Relaxed surfaces of Hf2Mo2C3 (C2/m)

Miller indices refer to the conventional cell with roughly a = 10.8 Å, b = 3.2 Å, c = 5.4 Å, beta = 106.0°. A slab's termination, or an adsorbate's site, needn't be the most stable one. Unless it was free, the lattice is the bulk crystal's, which may come from another functional.

A (31-1) slab (15 C, 10 Hf and 10 Mo atoms), relaxed in r2SCAN:
35
Lattice="6.2933 0 0 2.648 6.1718 0 0 0 24.523" pbc="T T F"
C 0.033 0.011 7.586
C 2.868 3.051 7.627
C 6.061 3.111 7.605
Hf 4.54 1.469 7.73
Hf 4.418 4.673 7.736
Mo 1.237 1.698 7.76
Mo 7.691 4.52 7.923
Mo 5.989 3.14 9.798
C 4.433 4.593 9.941
Hf 0.188 0.071 9.99
C 4.679 1.513 9.952
Hf 2.898 2.957 10.01
C 7.587 4.596 9.981
Mo 6.019 6.049 10.121
Mo 4.369 4.672 12.065
Hf 4.864 1.551 12.27
C 3.079 3.018 12.262
Hf 7.586 4.485 12.253
C 2.827 6.11 12.262
C 5.978 6.098 12.261
Mo 1.789 1.364 12.458
Mo 2.786 6.159 14.402
C 4.863 1.441 14.542
Hf 3.259 3.08 14.513
Hf 5.969 5.966 14.533
C 1.724 1.444 14.582
C 7.772 4.524 14.571
Mo 6.462 2.897 14.725
Mo 4.759 1.517 16.6
Hf 1.739 1.364 16.787
Mo 4.92 4.339 16.763
Hf 7.91 4.567 16.793
C 6.389 2.925 16.918
C 3.289 2.985 16.896
C 6.125 6.026 16.937

A (001) slab (9 C, 6 Hf and 6 Mo atoms), relaxed in r2SCAN:
21
Lattice="3.1805 0 0 1.5903 5.3496 0 0 0 29.1441" pbc="T T F"
Mo 3.181 2.312 7.618
C 1.59 3.609 7.957
Hf 3.181 5.133 8.583
C 3.181 1.349 9.294
Hf 1.59 2.811 10.174
C 3.181 4.363 10.637
Mo 3.181 0.352 11.154
Mo 3.181 3.94 12.731
C 1.59 5.227 13.265
Hf 1.59 1.437 13.799
C 3.181 2.904 14.572
Hf 1.59 4.371 15.345
C 1.59 0.581 15.879
Mo 3.181 1.868 16.413
Mo 1.59 0.106 17.99
C 3.181 1.445 18.507
Hf 1.59 2.997 18.97
C 3.181 4.459 19.85
Hf 3.181 0.674 20.561
C 1.59 2.199 21.187
Mo 3.181 3.496 21.527

A (201) slab (12 C, 8 Hf and 8 Mo atoms), relaxed in r2SCAN:
28
Lattice="3.1805 0 0 1.5903 8.5816 0 0 0 27.1524" pbc="T T F"
Mo 3.181 0.16 7.663
C 3.181 7.448 7.778
Hf 1.59 5.939 8.543
C 3.181 4.342 8.605
Hf 1.59 2.804 8.953
C 3.181 1.132 9.444
Mo 3.181 8.337 9.877
Mo 3.181 4.677 10.827
C 1.59 3.306 11.117
Hf 3.181 1.737 11.592
C 1.59 0.101 11.927
Hf 1.59 7.047 12.249
C 3.181 5.477 12.77
Mo 1.59 4.096 13.159
Mo 1.59 0.448 13.993
C 1.59 7.65 14.382
Hf 3.181 6.079 14.903
C 1.59 4.444 15.225
Hf 3.181 2.808 15.56
C 1.59 1.239 16.036
Mo 1.59 8.449 16.325
Mo 1.59 4.79 17.276
C 3.181 3.413 17.709
Hf 1.59 1.741 18.199
C 3.181 0.203 18.547
Hf 3.181 7.187 18.609
C 1.59 5.678 19.374
Mo 3.181 4.385 19.49

A (101) slab (15 C, 10 Hf and 10 Mo atoms), relaxed in r2SCAN:
35
Lattice="3.1805 0 0 0 13.23 0 0 0 23.7006" pbc="T T F"
C 1.59 1.772 7.498
C 1.59 8.386 7.498
Hf 0 10.149 7.592
C 1.59 11.735 7.559
Mo 0 3.049 7.724
Mo 0 7.091 7.734
Hf 0 0.077 7.866
Hf 1.59 5.122 9.613
C 0 6.809 9.649
C 0 3.47 9.706
Mo 1.59 2.015 9.771
C 0 10.111 9.767
Mo 1.59 11.517 9.814
Hf 1.59 8.484 9.89
Hf 0 0.234 11.771
C 1.59 5.178 11.807
Mo 0 6.646 11.798
C 1.59 1.893 11.85
Hf 0 3.552 11.929
Mo 0 10.37 11.902
C 1.59 11.839 11.893
Hf 1.59 8.532 13.81
Mo 1.59 1.771 13.929
Mo 1.59 5.5 13.887
C 0 6.905 13.933
C 0 0.316 13.995
C 0 10.207 14.051
Hf 1.59 11.894 14.088
Hf 0 3.709 15.835
Mo 0 0.737 15.977
Mo 0 9.926 15.967
C 1.59 5.282 16.142
Hf 0 6.868 16.108
C 1.59 2.014 16.202
C 1.59 8.631 16.203
